Relaxed surfaces of SrCa2Ni3Ir3 (C2)

Miller indices refer to the conventional cell with roughly a = 9.0 Å, b = 5.2 Å, c = 12.8 Å, beta = 90.2°. A slab's termination, or an adsorbate's site, needn't be the most stable one. Unless it was free, the lattice is the bulk crystal's, which may come from another functional.

A (001) slab with NiSr2 beyond the crystal's formula (Ca4Ir6Ni7Sr4), relaxed in r2SCAN:
21
Lattice="5.2235 0 0 2.5951 4.5332 0 0 0 29.303" pbc="T T F"
Sr 2.537 1.524 7.28
Ni 5.174 0.014 8.488
Sr 5.172 3.02 8.819
Ir 1.265 0.754 10.468
Ni 3.858 0.761 10.465
Ir 2.561 3.013 10.453
Ca 5.145 3.016 12.042
Ni 2.534 1.498 12.563
Ca 7.744 4.516 13.089
Ir 6.469 2.246 14.638
Ni 3.858 2.246 14.651
Ir 5.156 4.513 14.665
Ca 5.181 0.002 16.214
Ni 5.165 3.024 16.74
Ca 2.55 1.512 17.261
Ni 5.147 1.508 18.838
Ir 6.442 3.755 18.835
Ir 3.836 3.753 18.85
Sr 2.534 1.491 20.484
Ni 7.736 4.528 20.815
Sr 5.141 3.034 22.023

A (001) slab with Ca2Ir3Ni2Sr beyond the crystal's formula (Ca8Ir12Ni11Sr4, net moment 2.6 μB), relaxed in r2SCAN:
35
Lattice="5.2235 0 0 2.5951 4.5332 0 0 0 39.8953" pbc="T T F"
Sr 5.226 3.017 7.595
Ir 1.27 0.752 9.384
Ni 3.882 0.779 9.429
Ir 2.589 3.053 9.371
Ca 5.172 3.038 10.915
Ni 2.553 1.523 11.441
Ca 5.18 0.006 11.993
Ni 3.88 2.279 13.543
Ir 6.488 2.28 13.541
Ir 2.582 0.014 13.56
Ca 5.206 0.036 15.113
Ni 5.187 3.062 15.639
Ca 2.577 1.556 16.168
Ni 5.175 1.532 17.712
Ir 3.851 3.805 17.732
Ir 6.48 3.804 17.705
Sr 2.57 1.499 19.396
Ni 7.791 4.509 19.948
Sr 5.178 3.01 20.499
Ir 1.235 0.763 22.19
Ni 3.855 0.767 22.184
Ir 2.54 3.045 22.163
Ca 5.125 3.033 23.728
Ni 2.521 1.516 24.256
Ca 7.733 4.53 24.783
Ir 6.46 2.263 26.336
Ni 3.85 2.262 26.353
Ir 5.148 4.532 26.354
Ca 5.177 0.004 27.903
Ni 5.165 3.038 28.454
Ca 2.549 1.517 28.98
Ni 5.151 1.515 30.467
Ir 3.82 3.766 30.524
Ir 6.472 3.768 30.511
Sr 2.54 1.46 32.301

A (001) slab with Ca2Ir2Ni3Sr2 beyond the crystal's formula (Ca6Ir8Ni9Sr4, net moment 0.2 μB), relaxed in r2SCAN:
27
Lattice="5.2235 0 0 2.5951 4.5332 0 0 0 33.4416" pbc="T T F"
Sr 5.197 3.035 7.233
Ni 2.593 1.516 8.364
Ca 5.183 0.004 8.831
Ni 3.887 2.283 10.302
Ir 6.472 2.276 10.287
Ir 5.167 4.53 10.304
Ca 5.193 0.031 11.909
Ni 5.182 3.061 12.411
Ca 2.572 1.555 12.939
Ni 5.173 1.533 14.477
Ir 3.847 3.805 14.503
Ir 6.478 3.805 14.48
Sr 2.571 1.497 16.17
Ni 7.792 4.507 16.721
Sr 5.179 3.01 17.272
Ir 2.542 3.048 18.938
Ir 1.235 0.765 18.962
Ni 3.854 0.769 18.964
Ca 5.128 3.037 20.503
Ni 2.525 1.52 21.031
Ca 5.148 0.005 21.533
Ni 3.843 2.258 23.14
Ir 6.481 2.263 23.137
Ir 2.565 0.011 23.155
Ca 5.177 0 24.611
Ni 5.152 2.999 25.078
Sr 2.54 1.495 26.208

A (001) slab with Ir2NiSr2 beyond the crystal's formula (Ca4Ir8Ni7Sr4, net moment 2.3 μB), relaxed in r2SCAN:
23
Lattice="5.2235 0 0 2.5951 4.5332 0 0 0 31.3254" pbc="T T F"
Sr 7.741 4.517 7.486
Ir 2.558 0.023 9.279
Ni 3.879 2.276 9.319
Ir 6.487 2.253 9.267
Ca 5.19 0.019 10.806
Ni 5.186 3.056 11.336
Ca 2.567 1.543 11.895
Ni 5.178 1.526 13.415
Ir 3.856 3.799 13.44
Ir 6.484 3.8 13.43
Sr 2.575 1.494 15.114
Ni 7.795 4.502 15.663
Sr 5.18 3.004 16.212
Ir 1.236 0.757 17.895
Ni 3.859 0.761 17.91
Ir 2.543 3.037 17.886
Ca 5.141 3.036 19.43
Ni 2.527 1.514 19.989
Ca 5.161 0.002 20.519
Ni 3.853 2.261 22.007
Ir 6.465 2.288 22.046
Ir 5.172 4.519 22.059
Sr 5.213 0.023 23.839
